Relaxed point defects in SbCu3S4 (Pmn21)

Each is one defect in a periodic cell, named by the atoms that it adds and removes. Nearby atoms may have rearranged, and its site needn't be the most stable one. Unless it was free, the lattice is the bulk crystal's, which may come from another functional.

One S vacancy (Cu24S31Sb8), relaxed in HSE06+D3(BJ):
63
Lattice="7.4678 6.479 -6.2066 14.9356 0 0 -7.4678 -6.479 -6.2066" pbc="T T T"
S -0.004 -1.177 -10.055
S 3.722 -1.12 -10.135
S 11.205 -1.12 -10.135
S 5.651 2.234 -10.101
S 9.276 2.234 -10.101
S 13.097 2.244 -10.069
S 16.766 2.244 -10.068
S 7.464 -1.095 -10.028
Cu 14.931 1.029 -9.746
Cu 5.589 -2.119 -9.252
Cu 9.338 -2.119 -9.252
Sb 3.755 1.082 -9.316
Cu 7.464 1.064 -9.283
Sb 11.172 1.082 -9.316
Cu -1.893 -2.137 -9.211
Cu 1.884 -2.137 -9.211
S 7.463 -5.366 -7.024
S -0.005 -5.32 -7.02
S 5.544 -2.203 -6.987
S 9.382 -2.204 -6.986
S -1.827 -2.142 -6.964
S 1.818 -2.142 -6.964
S 7.463 1.149 -7.007
S 5.538 4.271 -7.023
S 9.388 4.271 -7.023
S 13.036 4.326 -7.043
S 16.827 4.326 -7.043
S -3.72 -5.327 -6.928
S 3.71 -5.327 -6.928
S 3.71 1.054 -6.945
S 11.216 1.054 -6.945
Sb -0.005 -0.667 -6.342
Cu -1.842 -4.263 -6.16
Cu 1.832 -4.262 -6.16
Cu 3.688 -1.103 -6.187
Sb 7.463 -1.067 -6.216
Cu 11.239 -1.103 -6.188
Cu 5.561 2.135 -6.166
Cu 9.365 2.135 -6.166
Sb 7.463 5.372 -6.224
Sb 14.931 5.45 -6.18
Cu 11.19 5.47 -6.205
Cu 18.673 5.47 -6.204
Cu 5.61 -4.339 -6.148
Cu 9.316 -4.339 -6.147
Cu 12.699 2.401 -6.022
Cu 17.163 2.402 -6.022
S -0.004 -1.124 -3.959
S 3.715 -1.105 -3.913
S 7.463 -1.071 -3.859
S 11.212 -1.105 -3.913
S 5.632 2.229 -3.897
S 9.295 2.228 -3.897
S 13.132 2.212 -3.861
S 16.731 2.212 -3.862
Cu -1.841 -2.102 -3.089
Cu 1.832 -2.102 -3.089
Cu 5.594 -2.079 -3.1
Cu 9.334 -2.079 -3.099
Cu 14.931 0.955 -3.089
Sb 3.735 1.09 -3.079
Cu 7.463 1.077 -3.089
Sb 11.191 1.09 -3.079
